Relaxed structures from a DFT study of La on Hf's site in a stack of monoclinic HfO2(010) between TiN(001) electrodes

They can include metastable forms and reference structures, such as a clean host or a free molecule. Learned potentials proposed many of the starting structures, and made any amorphous part.

A periodic cell (Hf56N60O112Ti60), relaxed in HSE06:
288
Lattice="10.59 0 0 3.6134 10.0883 0 0.1023 0.1834 29.9502" pbc="T T T"
Ti 3.342 1.288 0.043
Ti 8.072 4.83 0.048
N 6 5.221 0.024
Ti 3.944 5.745 0.018
N 12.458 6.074 0.032
Ti 10.439 6.503 -0.001
Ti 6.315 7.344 0.042
Ti 8.698 9.006 0.03
N 6.624 9.399 0.021
N 9.458 0.156 0.073
Ti 7.415 0.578 0.054
N 5.35 1.009 0.069
Ti 9.727 2.269 0.091
Ti 5.758 3.089 0.06
Ti 1.51 4.046 0.083
N 10.758 8.576 0.089
Ti 4.517 9.741 0.076
Ti 12.743 8.167 0.188
Ti 3.627 3.534 2.049
Ti 9.475 0.195 2.148
N 7.43 0.58 2.123
N 3.317 1.411 2.074
Ti 1.264 1.832 2.094
N 9.798 2.275 2.112
Ti 7.745 2.695 2.119
N 5.69 3.104 2.096
N 1.574 3.936 2.106
Ti 10.124 4.379 2.095
N 8.057 4.793 2.089
Ti 6.002 5.216 2.108
N 3.944 5.623 2.077
Ti 12.466 6.023 2.145
N 10.421 6.471 2.115
Ti 8.367 6.899 2.118
N 6.323 7.297 2.1
Ti 4.28 7.71 2.07
N 12.785 8.151 2.132
N 8.673 8.986 2.127
Ti 6.641 9.392 2.12
N 4.56 9.823 2.107
Ti 5.362 0.979 2.154
Ti 10.704 8.561 2.174
N 9.494 0.148 4.227
Ti 7.459 0.57 4.244
N 5.384 0.986 4.21
Ti 3.321 1.413 4.175
N 1.277 1.823 4.184
Ti 9.81 2.249 4.188
N 7.756 2.669 4.2
Ti 5.699 3.113 4.193
N 3.64 3.505 4.169
Ti 1.584 3.933 4.182
N 10.119 4.352 4.225
Ti 8.072 4.77 4.203
N 6.011 5.188 4.172
Ti 3.958 5.606 4.191
N 12.485 6.028 4.222
N 8.376 6.869 4.221
Ti 6.315 7.272 4.221
N 4.267 7.706 4.189
Ti 12.796 8.138 4.233
Ti 8.693 8.949 4.249
N 6.631 9.388 4.215
Ti 4.558 9.8 4.202
Ti 10.423 6.445 4.277
N 10.736 8.553 4.253
Ti 6.019 5.19 6.247
Ti 9.51 0.128 6.337
N 7.455 0.552 6.349
Ti 5.392 0.938 6.265
N 3.338 1.391 6.292
Ti 1.29 1.829 6.253
N 9.827 2.229 6.294
Ti 7.78 2.647 6.27
N 5.703 3.071 6.279
Ti 3.617 3.477 6.27
N 1.592 3.913 6.301
N 8.073 4.75 6.32
N 3.958 5.59 6.26
Ti 12.485 6.017 6.307
N 10.441 6.436 6.345
Ti 8.396 6.854 6.338
N 6.33 7.271 6.299
Ti 4.273 7.687 6.273
N 12.809 8.115 6.314
N 8.693 8.946 6.322
Ti 6.648 9.377 6.338
N 4.584 9.796 6.281
Ti 10.152 4.329 6.371
Ti 10.736 8.54 6.369
Ti 5.692 3.057 8.234
N 1.31 1.818 8.332
Ti 9.869 2.192 8.337
Ti 1.682 3.848 8.35
Ti 4.007 5.552 8.28
Ti 6.287 7.181 8.327
N 4.282 7.669 8.328
Ti 12.91 8.089 8.336
Ti 8.65 8.991 8.331
Ti 4.632 9.8 8.313
Ti 7.417 0.681 8.393
N 5.404 0.975 8.391
Ti 3.352 1.443 8.356
N 7.75 2.647 8.384
N 3.676 3.465 8.408
Ti 7.989 4.671 8.37
N 6.019 5.123 8.387
Ti 10.417 6.381 8.367
N 9.54 0.106 8.495
N 10.16 4.291 8.523
N 12.495 6.03 8.509
N 8.387 6.82 8.529
N 10.716 8.527 8.528
N 6.654 9.34 8.508
O 3.954 5.571 10.226
O 7.661 0.42 10.444
O 3.289 1.295 10.419
O 8.233 4.742 10.427
O 4.616 9.687 10.378
O 9.944 2.127 10.544
O 12.678 8.128 10.531
O 1.627 4.115 10.588
O 10.479 6.41 10.618
O 6.343 7.19 10.594
Hf 9.723 0.154 10.732
Hf 10.122 4.059 10.716
O 8.59 8.712 10.682
Hf 10.646 8.685 10.691
Hf 6.539 9.417 10.692
Hf 12.769 6.105 10.988
Hf 8.247 6.612 11.078
Hf 3.263 2.852 11.663
Hf 5.246 5.622 11.7
O 5.385 3.539 11.845
O 4.103 7.122 12.413
O 3.389 4.771 12.525
O 7.038 5.673 12.625
O 1.691 2.551 12.838
O 9.712 4.187 12.824
O 11.108 9.031 12.778
O 6.215 9.328 12.814
O 13.765 9.803 12.768
O 4.255 1.58 12.918
O 9.096 6.968 12.936
O 12.044 6.281 12.965
O 7.811 1.736 13.188
Hf 6.075 2.537 13.517
Hf 4.502 8.509 13.72
Hf 10.829 3.018 14.028
Hf 10.758 7.436 13.951
Hf 8.671 0.216 14.153
Hf 8.277 5.344 14.204
Hf 2.893 5.438 14.343
Hf 3.666 0.266 14.359
O 10.481 1.283 14.886
O 6.713 3.94 14.921
O 4.465 6.523 14.909
O 5.447 1.287 14.992
O 12.008 4.089 15.275
O 9.687 6.353 15.291
O 13.736 8.963 15.326
O 5.771 9.059 15.324
O 3.987 4.053 15.421
O 11.122 8.943 15.372
O 9.359 3.879 15.47
O 12.257 6.593 15.537
O 8.386 9.047 15.452
O 2.647 1.423 15.619
O 7.136 6.383 15.577
O 8.039 1.222 15.849
Hf 5.508 5.289 16.269
Hf 0.946 0.284 16.402
Hf 6.282 0.191 16.467
Hf 10.766 5.265 16.57
Hf 7.226 8.026 16.832
Hf 8.106 2.939 16.883
Hf 2.838 3.053 16.864
Hf 12.535 8.131 16.901
O 1.025 2.032 17.461
O 6.337 1.952 17.534
O 5.525 6.967 17.485
O 10.905 6.978 17.661
O 6.897 4.391 17.84
O 4.271 4.382 17.906
O 6.013 9.448 17.932
O 13.963 9.456 17.884
O 1.631 4.419 17.951
O 9.549 4.366 17.981
O 8.678 9.396 17.962
O 11.314 9.437 18.021
O 3.706 1.934 18.308
O 2.923 6.976 18.267
O 8.192 6.951 18.292
O 8.997 1.95 18.383
Hf 5.454 3.008 19.004
Hf 4.625 8.029 18.979
Hf 10.76 2.985 19.06
Hf 9.885 8.02 19.067
Hf 3.707 0.194 19.433
Hf 8.154 5.218 19.435
Hf 2.916 5.266 19.448
Hf 8.985 0.207 19.484
O 10.741 1.242 20.093
O 5.429 1.271 20.144
O 4.613 6.312 20.108
O 9.85 6.288 20.168
O 6.756 3.86 20.423
O 5.896 8.907 20.447
O 1.473 3.862 20.46
O 3.24 8.901 20.537
O 11.178 8.9 20.524
O 9.395 3.828 20.585
O 4.111 3.877 20.589
O 8.537 8.911 20.591
O 2.803 1.247 20.909
O 7.218 6.3 20.879
O 12.553 6.312 20.906
O 8.091 1.242 20.977
Hf 1.075 0.224 21.591
Hf 6.352 0.218 21.635
Hf 5.559 5.227 21.604
Hf 10.841 5.222 21.593
Hf 7.257 7.984 22.018
Hf 12.576 8.014 22.038
Hf 2.86 2.925 22.065
Hf 8.198 2.924 22.145
O 1.121 1.94 22.689
O 5.534 6.954 22.717
O 6.436 1.873 22.844
O 10.901 6.903 22.762
O 13.992 9.448 23.046
O 1.719 4.333 23.108
O 4.293 4.341 23.13
O 6.915 4.325 23.093
O 9.591 4.394 23.058
O 6.072 9.412 23.081
O 8.684 9.404 23.122
O 11.358 9.373 23.13
O 8.216 6.914 23.437
O 3.711 1.889 23.609
O 9.244 1.888 23.558
O 2.917 7.012 23.582
Hf 10.874 3.098 24.238
Hf 9.897 7.957 24.186
Hf 4.66 8.168 24.178
Hf 5.433 2.953 24.298
Hf 8.159 5.198 24.615
Hf 2.996 5.272 24.573
Hf 7.316 10.123 24.649
Hf 12.583 10.148 24.663
O 5.172 1.282 25.536
O 11.866 4.819 25.493
O 4.68 6.604 25.55
O 0.928 1.881 25.647
O 6.806 3.929 25.606
O 9.606 6.385 25.585
O 8.532 8.762 25.621
O 11.122 8.92 25.576
O 5.852 9.071 25.62
O 9.374 3.806 25.65
O 4.144 4.003 25.736
O 3.282 8.919 25.691
O 7.937 1.376 25.771
Hf 9.976 10.172 26.643
Hf 6.047 5.409 26.946
Hf 10.541 4.828 27.085
Hf 7.93 2.848 27.244
Hf 4.581 8.103 27.23
Hf 8.508 7.251 27.255
Hf 1.185 1.791 27.643
O 3.21 1.771 27.801
Hf 3.737 3.699 27.799
O 8.143 5.036 27.751
O 6.447 7.341 27.767
O 9.899 2.759 27.892
O 5.863 3.468 27.889
O 1.664 3.983 27.895
O 4.154 5.874 27.87
O 10.403 6.616 27.945
O 8.95 9.117 28.01
O 4.533 9.951 27.955
O 7.38 1.033 28.069
N 4.318 7.928 29.758
N 1.326 1.997 29.898
N 7.847 2.907 29.898
N 3.729 3.719 29.897
N 10.204 4.591 29.935
N 8.462 7.087 29.886
